Relaxed structures from a DFT study of interstitial H near the interface of amorphous HfO2 on amorphous InGaZn4O7

They can include metastable forms and reference structures, such as a clean host or a free molecule. Learned potentials proposed many of the starting structures, and made any amorphous part.

A periodic cell (Ga11HHf40In11O157Zn44, charge -1), relaxed in r2SCAN:
264
Lattice="11 0 0 0 11 0 0 0 26.5684" pbc="T T T"
O 4.381 8.61 0.109
O 10.931 7.101 0.54
O 2.956 6.45 0.639
In 1.454 2.513 0.875
O 6.752 8.964 0.923
O 9.701 9.479 0.864
Zn 7.328 7.108 1.132
Zn 0.113 10.794 1.075
O 6.166 5.549 1.297
O 1.888 9.985 1.251
Zn 5.881 1.796 1.461
O 1.264 4.48 1.477
Zn 2.874 8.366 1.456
O 5.164 10.979 1.502
In 7.98 10.495 1.614
O 10.833 1.567 2.022
Zn 4.419 5.988 1.982
Zn 3.31 0.052 2.126
Zn 10.153 7.907 2.191
O 7.775 1.445 2.293
O 2.609 1.838 2.483
O 5.344 3.275 2.537
Zn 5.526 9.132 2.55
O 8.879 4.128 2.655
Zn 6.899 4.361 2.7
Ga 9.272 2.364 2.783
O 8.405 7.257 2.776
O 4.213 7.79 2.848
Zn 1.444 5.178 3.231
O 3.431 5.41 3.597
O 0.094 6.527 3.623
O 7.036 9.958 3.582
Zn 0.961 1.84 3.732
In 3.719 3.211 3.762
O 10.26 9.186 3.883
O 3.987 10.555 3.967
In 9.027 5.711 4.12
Zn 5.778 0.254 4.382
O 1.69 3.532 4.424
O 9.942 1.88 4.51
O 2.182 8.36 4.525
Zn 8.211 8.722 4.502
O 7.072 4.883 4.608
Ga 3.589 7.019 4.622
Zn 10.145 10.943 4.723
Ga 0.398 7.965 4.755
O 5.032 2.062 5.02
O 1.269 0.293 5.081
Ga 2.743 10.025 5.158
Zn 6.379 3.362 5.495
O 8.279 7.196 5.666
O 5.066 7.391 5.657
Zn 1.056 4.694 5.917
O 10.06 4.966 5.851
Zn 9.571 3.073 6.114
Zn 6.525 6.144 6.096
O 8.887 10.354 6.084
O 2.411 6.104 6.226
O 6.004 10.847 6.374
Ga 1.192 1.349 6.638
O 0.111 7.939 6.566
O 7.779 2.408 6.724
Zn 5.375 8.979 6.708
Zn 4.685 1.322 6.774
Ga 7.696 0.492 6.916
O 0.471 2.999 6.923
O 5.364 4.507 6.888
O 3.292 9.471 6.872
In 9.484 6.569 7.32
O 2.86 1.114 7.394
Zn 10.212 9.564 7.359
Zn 3.708 5.28 7.478
Zn 2.003 7.671 7.537
O 0.094 0.305 7.701
O 7.668 5.507 7.956
O 6.364 8.329 8.309
In 6.626 3.627 8.41
O 5.23 2.018 8.522
Ga 2.683 10.459 8.463
O 7.716 0.264 8.738
Zn 0.654 3.888 8.71
O 10.732 5.594 8.741
O 3.483 6.892 8.833
O 9.428 8.394 8.754
O 2.616 4.142 8.89
O 1.48 9.091 8.852
Zn 3.332 2.358 9.221
Ga 0.255 0.934 9.434
Zn 4.644 8.353 9.374
Zn 5.778 0.519 9.592
In 6.742 6.441 9.569
O 4.215 10.246 9.601
O 2.058 0.782 9.838
O 10.67 2.603 9.809
In 7.722 9.334 9.773
O 5.35 4.902 10.076
In 10.954 8.94 10.301
Zn 8.29 1.36 10.412
O 7.377 3.114 10.439
In 3.297 5.511 10.447
O 10.134 10.894 10.408
Ga 10.297 5.918 10.468
O 6.058 8.009 10.812
O 8.439 6.13 10.881
O 4.065 2.109 11.085
O 0.528 7.12 11.139
O 6.927 10.99 11.101
Zn 5.576 3.36 11.371
O 8.943 8.881 11.507
In 3.364 10.991 11.527
Zn 8.416 4.275 11.633
O 10.414 4.555 11.74
Zn 10.758 2.625 11.754
O 1.633 9.801 11.973
O 2.284 4.618 12.117
O 3.731 6.875 12.167
Zn 2.08 7.944 12.178
Zn 9.412 10.634 12.241
O 9.086 1.604 12.324
Zn 2.725 2.693 12.398
Zn 8.321 7.377 12.51
Ga 5.202 7.956 12.479
O 4.733 9.734 12.648
Zn 6.399 10.803 12.936
O 1.008 1.841 12.981
Zn 0.589 5.437 13.056
O 5.159 4.003 13.223
O 6.551 7.084 13.421
O 3.703 0.943 13.509
O 8.188 4.136 13.587
Zn 3.511 5.148 13.625
Zn 1.082 10.863 13.673
O 6.55 1.612 13.835
O 1.407 7.105 13.815
Ga 8.269 2.298 13.866
Zn 6.494 5.139 13.95
O 9.518 6.693 13.913
O 10.231 9.982 13.885
Zn 10.746 8.126 14.315
O 7.17 9.626 14.331
O 2.929 3.239 14.437
Zn 4.101 10.261 14.625
Hf 4.793 2.238 14.683
O 10.92 4.303 14.668
O 4.523 8.239 14.886
O 2.197 9.739 14.927
Hf 1.099 2.692 14.962
O 9.326 1.556 15.201
Hf 9.255 5.282 15.347
Hf 2.552 7.744 15.431
Hf 8.792 10.366 15.374
O 3.247 5.797 15.519
Hf 6.575 7.948 15.493
O 0.975 0.859 15.601
O 7.221 5.931 15.636
O 4.793 0.688 16.057
O 5.057 3.743 16.098
O 8.504 8.38 16.124
O 8.171 3.759 16.235
O 0.631 7.949 16.171
H 4.664 6.304 16.252
O 7.56 0.448 16.582
O 10.258 10.022 16.649
O 1.752 3.286 16.824
Hf 1.301 10.305 16.881
O 5.289 6.543 16.986
O 9.792 6.038 17.149
O 5.894 9.047 17.111
Hf 8.742 2.07 17.225
Hf 3.32 4.522 17.181
O 2.844 8.781 17.257
Hf 6.596 4.613 17.391
Hf 10.107 8.04 17.493
Hf 5.858 0.056 17.695
O 1.937 0.711 18.106
O 10.219 3.513 18.061
O 10.138 1.032 18.32
O 7.22 2.814 18.328
O 2.95 6.187 18.295
Hf 4.384 7.988 18.276
Hf 0.87 2.294 18.545
O 4.86 4.238 18.53
O 7.628 5.752 18.717
O 0.302 9.422 18.683
O 8.732 8.658 18.92
O 4.662 9.9 18.987
O 7.469 0.252 19.056
O 5.076 1.48 19.24
O 2.308 3.786 19.206
Hf 9.525 5.1 19.185
O 0.297 6.881 19.325
Hf 9.353 10.589 19.596
O 5.635 7.423 19.823
Hf 4.175 3.217 20.131
Hf 1.836 5.676 20.07
Hf 7.648 7.715 20.323
Hf 7.195 1.966 20.351
O 8.636 3.621 20.365
Hf 1.063 8.77 20.388
O 0.625 1.995 20.545
O 2.806 7.591 20.512
O 2.38 10.313 20.601
Hf 4.335 10.982 20.599
O 10.936 4.675 20.711
O 8.978 1.114 20.861
O 8.964 6.401 20.912
O 5.891 3.416 21.116
O 10.873 10.344 21.081
O 3.32 1.665 21.239
O 3.553 4.996 21.182
O 8.347 9.509 21.292
O 6.146 0.521 21.462
Hf 9.997 2.74 21.583
Hf 4.682 7.379 21.677
Hf 1.561 0.703 21.893
O 4.7 9.442 21.906
O 10.94 7.994 22.065
O 6.692 7.988 22.171
O 1.404 5.968 22.278
Hf 10.207 5.904 22.464
O 5.724 5.877 22.619
O 7.844 2.543 22.653
Hf 6.579 10.044 22.757
Hf 9.881 9.874 22.881
O 10.812 1.16 22.958
O 1.723 3.259 22.975
Hf 6.536 4.075 22.984
Hf 2.942 4.686 23.141
O 1.627 9.724 23.055
O 10.288 3.962 23.19
O 8.259 5.501 23.418
O 3.545 7.289 23.351
Hf 1.511 7.713 23.491
O 4.609 3.484 23.625
O 8.277 10.908 23.553
O 2.311 0.991 23.838
O 8.809 8.288 23.794
Hf 7.095 7.077 24.112
O 5.729 0.582 24.224
Hf 0.538 2.455 24.513
O 10.918 6.717 24.455
O 6.049 8.885 24.51
Hf 7.738 1.507 24.681
O 2.421 5.683 24.836
O 10.764 9.671 24.762
Hf 4.048 1.89 24.862
Zn 9.141 4.147 24.898
O 7.188 3.59 24.967
O 9.531 2.105 25.1
Hf 1.838 10.416 25.105
O 5.579 6.092 25.227
O 2.116 8.377 25.309
Hf 3.896 7.147 25.476
O 2.405 2.915 25.617
O 10.982 4.107 25.727
Hf 9.824 8.098 25.664
O 3.679 0.033 25.758
O 8.164 6.993 25.912
O 0.783 0.901 26.058
Hf 5.564 10.179 26.087
O 7.316 0.351 26.305
Zn 5.914 4.391 26.285
O 5.149 2.574 26.352
Hf 1.087 5.639 26.419

A periodic cell (Ga11HHf40In11O157Zn44, charge -1), relaxed in r2SCAN:
264
Lattice="11 0 0 0 11 0 0 0 26.5684" pbc="T T T"
O 4.38 8.609 0.099
O 10.931 7.112 0.548
O 2.945 6.453 0.646
In 1.473 2.523 0.861
O 6.746 8.969 0.928
O 9.698 9.491 0.875
Zn 7.326 7.115 1.133
Zn 0.111 10.804 1.072
O 1.883 9.985 1.246
O 6.166 5.555 1.306
Zn 5.887 1.797 1.459
O 1.268 4.483 1.467
Zn 2.87 8.367 1.452
O 5.17 10.98 1.513
In 7.973 10.499 1.617
O 10.842 1.577 2.013
Zn 4.416 5.989 1.978
Zn 3.311 0.051 2.109
Zn 10.147 7.912 2.19
O 7.777 1.446 2.303
O 2.618 1.839 2.467
O 5.36 3.269 2.551
O 8.886 4.129 2.644
Zn 5.522 9.133 2.554
Zn 6.908 4.362 2.697
Ga 9.278 2.366 2.776
O 8.402 7.256 2.78
O 4.212 7.787 2.843
Zn 1.446 5.17 3.224
O 3.431 5.401 3.587
O 0.093 6.513 3.618
O 7.036 9.954 3.586
Zn 0.966 1.833 3.717
In 3.723 3.206 3.756
O 10.263 9.176 3.878
O 3.984 10.549 3.954
In 9.032 5.705 4.114
Zn 5.774 0.253 4.371
O 1.693 3.52 4.415
O 9.943 1.872 4.503
O 2.181 8.347 4.508
Zn 8.209 8.712 4.501
O 7.083 4.869 4.608
Ga 3.589 7.009 4.612
Ga 0.399 7.952 4.744
Zn 10.144 10.935 4.708
O 5.027 2.051 5.018
O 1.266 0.281 5.062
Ga 2.739 10.013 5.138
Zn 6.382 3.346 5.482
O 5.068 7.368 5.645
O 8.283 7.184 5.664
O 10.061 4.95 5.842
Zn 1.053 4.677 5.906
Zn 9.565 3.059 6.106
Zn 6.532 6.127 6.093
O 8.889 10.335 6.069
O 2.409 6.086 6.207
O 6 10.835 6.365
Ga 1.187 1.334 6.62
O 0.116 7.921 6.555
O 7.775 2.386 6.717
Zn 5.381 8.964 6.68
Zn 4.681 1.31 6.77
O 3.289 9.447 6.846
Ga 7.697 0.471 6.9
O 0.466 2.982 6.911
O 5.367 4.479 6.883
In 9.49 6.548 7.311
Zn 10.215 9.544 7.343
O 2.855 1.09 7.371
Zn 3.708 5.256 7.448
Zn 2.003 7.653 7.517
O 0.094 0.286 7.685
O 7.679 5.467 7.938
O 6.376 8.303 8.271
In 6.622 3.589 8.404
Ga 2.681 10.436 8.429
O 5.214 1.987 8.535
O 7.719 0.237 8.721
Zn 0.653 3.861 8.7
O 10.739 5.571 8.73
O 9.436 8.368 8.735
O 3.485 6.871 8.796
O 1.48 9.073 8.835
O 2.618 4.109 8.867
Zn 3.332 2.332 9.226
Zn 4.656 8.327 9.329
Ga 0.249 0.911 9.42
In 6.754 6.393 9.547
Zn 5.786 0.464 9.558
O 4.211 10.218 9.562
In 7.729 9.295 9.745
O 2.059 0.765 9.816
O 10.674 2.581 9.803
O 5.341 4.867 10.07
In 10.96 8.916 10.288
Zn 8.274 1.319 10.414
O 7.359 3.075 10.437
In 3.283 5.497 10.404
O 10.138 10.868 10.397
Ga 10.302 5.887 10.459
O 6.065 7.954 10.761
O 8.443 6.097 10.874
O 4.036 2.077 11.139
O 0.527 7.098 11.126
O 6.922 10.939 11.075
Zn 5.56 3.345 11.384
O 8.949 8.852 11.48
In 3.34 10.96 11.484
Zn 8.425 4.229 11.605
O 10.409 4.521 11.728
Zn 10.741 2.587 11.754
O 1.626 9.777 11.967
O 2.228 4.624 12.057
O 3.723 6.825 12.132
Zn 2.072 7.918 12.189
Zn 9.409 10.595 12.236
O 9.081 1.562 12.315
Zn 2.629 2.72 12.315
Ga 5.215 7.879 12.416
Zn 8.361 7.362 12.51
O 4.729 9.65 12.522
Zn 6.402 10.725 12.909
O 1.003 1.792 12.966
Zn 0.526 5.444 13.068
O 5.156 4.039 13.242
O 6.577 7.083 13.392
Zn 3.442 5.158 13.55
O 3.747 0.759 13.574
O 8.216 4.084 13.569
Zn 1.036 10.826 13.684
O 6.54 1.575 13.765
Zn 6.583 5.153 13.822
O 1.408 7.081 13.813
Ga 8.27 2.245 13.869
O 9.552 6.657 13.901
O 10.191 9.949 13.892
O 2.947 3.151 14.325
Zn 10.765 8.112 14.35
O 7.142 9.607 14.328
Zn 3.984 10.017 14.406
Hf 4.768 2.132 14.601
O 10.93 4.258 14.663
O 4.474 8.148 14.816
O 2.113 9.634 14.914
Hf 1.133 2.667 14.97
O 9.318 1.551 15.222
Hf 9.262 5.233 15.339
H 4.894 4.615 15.358
Hf 8.749 10.323 15.398
O 3.115 5.682 15.481
Hf 2.537 7.634 15.499
Hf 6.5 7.874 15.522
O 1.004 0.828 15.588
O 7.224 5.898 15.585
O 5.048 3.912 16.003
O 4.822 1.04 16.238
O 0.617 7.841 16.206
O 8.442 8.355 16.152
O 8.15 3.775 16.269
O 7.553 0.466 16.573
O 10.27 9.959 16.628
O 1.792 3.291 16.809
Hf 1.31 10.264 16.885
O 5.837 9.183 16.988
O 9.742 6.007 17.131
O 5.427 6.618 17.076
O 2.877 8.789 17.234
Hf 8.707 2.086 17.27
Hf 3.269 4.653 17.269
Hf 6.638 4.806 17.448
Hf 10.077 8.009 17.503
Hf 5.86 0.158 17.705
O 1.939 0.689 18.099
O 10.228 3.515 18.11
Hf 4.509 8.026 18.182
O 10.164 1.02 18.289
O 7.24 2.933 18.386
O 2.918 6.281 18.35
Hf 0.889 2.289 18.521
O 4.867 4.252 18.476
O 0.332 9.36 18.68
O 7.678 5.872 18.801
O 8.722 8.7 18.936
O 7.519 0.382 19.029
O 4.746 9.94 19.002
O 2.307 3.838 19.195
Hf 9.587 5.138 19.214
O 5.103 1.533 19.277
O 0.196 6.766 19.27
Hf 9.349 10.629 19.606
O 5.608 7.463 19.848
Hf 4.186 3.247 20.123
Hf 1.786 5.69 20.14
Hf 7.652 7.707 20.323
Hf 7.217 2.042 20.385
O 8.653 3.684 20.44
Hf 1.083 8.845 20.427
O 0.65 2.009 20.524
Hf 4.367 0.01 20.607
O 2.401 10.357 20.619
O 2.696 7.575 20.693
O 10.957 4.668 20.755
O 9.003 1.167 20.867
O 8.973 6.428 20.975
O 5.884 3.477 21.125
O 10.875 10.386 21.082
O 3.343 1.707 21.235
O 3.521 4.98 21.22
O 8.348 9.545 21.302
O 6.175 0.54 21.459
Hf 10.048 2.777 21.582
Hf 4.678 7.4 21.695
Hf 1.583 0.761 21.911
O 4.709 9.467 21.917
O 10.96 7.997 22.055
O 6.703 8.005 22.174
O 1.376 5.92 22.343
Hf 10.175 5.928 22.536
O 5.733 5.904 22.625
O 7.79 2.542 22.678
Hf 6.608 10.052 22.739
O 1.67 3.18 22.921
Hf 9.905 9.884 22.888
O 10.816 1.165 22.969
Hf 6.517 4.094 23.015
O 1.591 9.735 23.052
O 10.268 3.967 23.223
Hf 2.884 4.618 23.157
O 3.571 7.323 23.388
O 8.248 5.496 23.473
Hf 1.543 7.712 23.466
O 4.593 3.486 23.635
O 8.291 10.903 23.575
O 2.35 0.97 23.844
O 8.85 8.262 23.775
Hf 7.096 7.099 24.118
O 5.723 0.604 24.235
Hf 0.504 2.453 24.531
O 10.938 6.735 24.472
O 6.088 8.914 24.512
Hf 7.728 1.509 24.678
O 2.429 5.669 24.838
O 10.751 9.708 24.788
Hf 4.057 1.879 24.871
Zn 9.118 4.146 24.934
O 7.171 3.584 24.999
O 9.52 2.103 25.126
Hf 1.838 10.413 25.107
O 5.59 6.099 25.236
O 2.104 8.375 25.303
Hf 3.894 7.134 25.483
O 2.386 2.938 25.573
O 10.965 4.118 25.739
Hf 9.836 8.116 25.67
O 3.676 0.037 25.786
O 8.166 7.03 25.92
O 0.792 0.912 26.061
Hf 5.564 10.18 26.09
O 7.301 0.368 26.317
Zn 5.901 4.395 26.301
O 5.109 2.593 26.381
Hf 1.081 5.65 26.413

A periodic cell (Ga11HHf40In11O157Zn44, charge +1), relaxed in r2SCAN:
264
Lattice="11 0 0 0 11 0 0 0 26.5684" pbc="T T T"
O 4.396 8.602 0.144
O 10.95 7.107 0.553
O 2.955 6.464 0.671
In 1.476 2.505 0.849
O 6.779 8.961 0.92
O 9.723 9.486 0.875
Zn 7.344 7.101 1.114
Zn 0.158 10.777 1.057
O 6.181 5.541 1.314
Zn 5.905 1.787 1.435
O 1.288 4.465 1.484
Zn 2.867 8.356 1.457
O 1.874 9.959 1.455
O 5.176 10.972 1.526
In 7.997 10.505 1.586
O 10.861 1.563 2.024
Zn 4.433 6.003 1.974
Zn 3.33 0.05 2.152
Zn 10.172 7.92 2.178
O 7.801 1.436 2.309
O 2.63 1.849 2.477
Zn 5.543 9.136 2.508
O 5.401 3.24 2.579
O 8.907 4.12 2.67
Zn 6.933 4.358 2.69
Ga 9.303 2.354 2.769
O 8.429 7.249 2.784
O 4.247 7.793 2.877
Zn 1.476 5.171 3.225
O 3.456 5.413 3.616
O 7.054 9.952 3.58
Zn 0.987 1.835 3.714
In 3.737 3.206 3.736
O 0.119 6.505 3.652
O 10.26 9.172 3.91
O 3.998 10.572 4.008
In 9.055 5.7 4.115
Zn 5.797 0.236 4.374
O 1.724 3.517 4.446
Zn 8.211 8.669 4.43
O 9.959 1.875 4.511
O 7.101 4.877 4.617
Ga 3.627 7.047 4.595
O 2.195 8.351 4.569
Zn 10.139 10.938 4.712
Ga 0.408 7.955 4.766
O 5.036 2.054 5.029
O 1.277 0.295 5.088
Ga 2.743 10.029 5.166
Zn 6.372 3.358 5.459
O 8.279 7.196 5.669
O 5.049 7.377 5.719
Zn 1.05 4.682 5.915
O 10.054 4.957 5.863
Zn 9.564 3.063 6.095
Zn 6.536 6.142 6.08
O 8.909 10.409 6.116
O 2.375 6.094 6.259
O 6.015 10.843 6.383
Ga 1.193 1.346 6.637
O 0.098 7.941 6.575
O 7.771 2.425 6.734
Zn 5.375 8.986 6.73
Zn 4.68 1.3 6.762
Ga 7.693 0.509 6.936
O 0.455 2.982 6.923
O 5.366 4.505 6.866
O 3.292 9.492 6.887
In 9.474 6.572 7.317
O 2.862 1.135 7.406
Zn 3.719 5.296 7.434
Zn 10.195 9.564 7.363
Zn 1.998 7.668 7.534
O 0.154 0.266 7.72
O 7.641 5.527 7.975
O 6.36 8.352 8.345
In 6.6 3.653 8.4
O 5.245 2.022 8.497
Ga 2.659 10.46 8.467
Zn 0.648 3.882 8.704
O 10.709 5.58 8.724
O 7.714 0.275 8.752
O 2.613 4.142 8.84
O 3.515 6.903 8.822
O 9.415 8.388 8.757
O 1.498 9.06 8.875
Zn 3.329 2.359 9.187
Ga 0.248 0.926 9.444
Zn 4.636 8.375 9.425
Zn 5.757 0.543 9.606
In 6.727 6.468 9.592
O 4.203 10.263 9.594
O 2.051 0.781 9.843
O 10.672 2.598 9.799
In 7.717 9.348 9.793
O 5.349 4.897 10.026
In 10.956 8.936 10.31
Zn 8.266 1.358 10.423
O 7.37 3.124 10.403
In 3.291 5.508 10.388
Ga 10.267 5.915 10.445
O 10.122 10.877 10.396
O 8.421 6.129 10.871
O 6.03 8.001 10.851
O 4.072 2.118 11.034
O 0.511 7.101 11.122
O 6.899 10.987 11.095
Zn 5.576 3.36 11.348
O 8.935 8.874 11.5
In 3.339 10.994 11.522
Zn 8.4 4.274 11.629
O 10.395 4.549 11.708
Zn 10.746 2.628 11.754
O 1.606 9.791 11.937
O 2.253 4.604 11.993
O 3.726 6.849 12.13
Zn 2.081 7.949 12.168
Zn 9.413 10.63 12.243
O 9.067 1.597 12.294
Zn 2.705 2.678 12.347
Zn 8.319 7.382 12.534
Ga 5.179 7.95 12.565
O 4.706 9.743 12.619
Zn 6.388 10.796 12.942
O 0.994 1.834 12.963
Zn 0.524 5.512 13.001
O 5.173 4.039 13.17
Zn 3.519 5.143 13.45
O 6.569 7.035 13.41
O 3.692 0.971 13.455
O 8.21 4.113 13.566
Zn 1.039 10.879 13.669
O 6.522 1.639 13.785
O 1.417 7.133 13.793
Ga 8.261 2.277 13.866
O 9.569 6.653 13.867
O 10.217 9.974 13.875
Zn 6.522 5.106 13.971
O 2.934 3.268 14.319
Zn 10.743 8.123 14.335
O 7.146 9.594 14.292
Zn 4.11 10.316 14.586
Hf 4.781 2.274 14.669
O 0.038 4.368 14.677
O 4.518 8.152 14.709
O 2.211 9.767 14.875
Hf 1.145 2.696 14.966
O 9.331 1.543 15.174
H 1.935 5.386 15.313
Hf 9.297 5.261 15.35
Hf 2.599 7.851 15.411
Hf 8.748 10.331 15.364
O 2.85 5.691 15.461
Hf 6.524 7.853 15.515
O 0.985 0.862 15.594
O 7.271 5.906 15.629
O 4.769 0.698 16.003
O 5.04 3.78 16.067
O 8.488 8.346 16.09
O 8.204 3.758 16.218
O 0.654 7.979 16.152
O 7.533 0.469 16.522
O 10.236 10.02 16.635
O 1.864 3.312 16.787
Hf 1.293 10.313 16.893
O 5.261 6.514 16.965
O 5.88 9.077 17.005
O 9.835 6.039 17.117
Hf 8.74 2.059 17.221
O 2.903 8.799 17.202
Hf 3.413 4.603 17.293
Hf 6.611 4.694 17.372
Hf 10.103 8.043 17.473
Hf 5.849 0.073 17.664
O 10.261 3.526 18.042
O 1.956 0.716 18.09
Hf 4.474 7.908 18.197
O 10.173 1.041 18.293
O 7.244 2.854 18.314
O 2.977 6.249 18.375
Hf 0.906 2.318 18.517
O 4.931 4.256 18.571
O 7.68 5.794 18.706
O 0.325 9.406 18.652
O 8.743 8.659 18.906
O 7.509 0.29 18.985
O 4.744 9.871 18.961
O 5.09 1.481 19.208
O 2.363 3.815 19.177
Hf 9.562 5.104 19.187
O 0.293 6.855 19.327
Hf 9.369 10.596 19.568
O 5.634 7.409 19.831
Hf 1.826 5.673 20.138
Hf 4.199 3.205 20.155
Hf 7.217 1.975 20.316
Hf 7.662 7.701 20.315
O 8.66 3.624 20.361
Hf 1.065 8.766 20.387
O 0.649 2.003 20.514
O 2.394 10.306 20.56
Hf 4.355 10.949 20.557
O 10.955 4.665 20.723
O 2.734 7.559 20.675
O 8.992 1.115 20.838
O 8.972 6.392 20.931
O 5.916 3.398 21.126
O 10.88 10.34 21.059
O 3.345 1.648 21.212
O 3.562 4.969 21.216
O 8.36 9.507 21.274
O 6.169 0.504 21.42
Hf 10.019 2.736 21.574
Hf 4.693 7.365 21.686
Hf 1.582 0.704 21.855
O 4.701 9.433 21.898
O 10.956 7.973 22.061
O 6.706 7.99 22.17
O 1.397 5.914 22.331
Hf 10.202 5.9 22.495
O 5.762 5.872 22.634
O 7.873 2.531 22.666
Hf 6.58 10.043 22.735
O 10.836 1.149 22.941
Hf 9.89 9.855 22.856
O 1.731 3.228 22.952
Hf 6.556 4.059 22.992
O 1.631 9.713 23.012
O 10.303 3.942 23.2
Hf 2.947 4.654 23.172
O 3.577 7.258 23.375
O 8.279 5.479 23.453
Hf 1.549 7.699 23.46
O 4.629 3.468 23.633
O 8.285 10.876 23.555
O 2.358 0.977 23.798
O 8.844 8.249 23.776
Hf 7.107 7.072 24.105
O 5.732 0.576 24.222
Hf 0.544 2.452 24.495
O 10.959 6.716 24.474
O 6.054 8.878 24.514
Hf 7.766 1.493 24.662
O 10.776 9.675 24.747
Hf 4.068 1.87 24.859
Zn 9.148 4.128 24.91
O 2.455 5.664 24.875
O 7.192 3.563 24.98
Hf 1.844 10.416 25.023
O 9.553 2.081 25.11
O 5.598 6.094 25.251
O 2.149 8.394 25.284
Hf 3.912 7.145 25.488
O 2.406 2.906 25.584
Hf 9.852 8.092 25.648
O 10.992 4.095 25.74
O 3.672 0.014 25.77
O 8.186 7.002 25.914
O 0.821 0.876 26.058
Hf 5.564 10.169 26.076
O 7.295 0.372 26.314
Zn 5.913 4.386 26.274
O 5.12 2.586 26.378
Hf 1.093 5.632 26.42
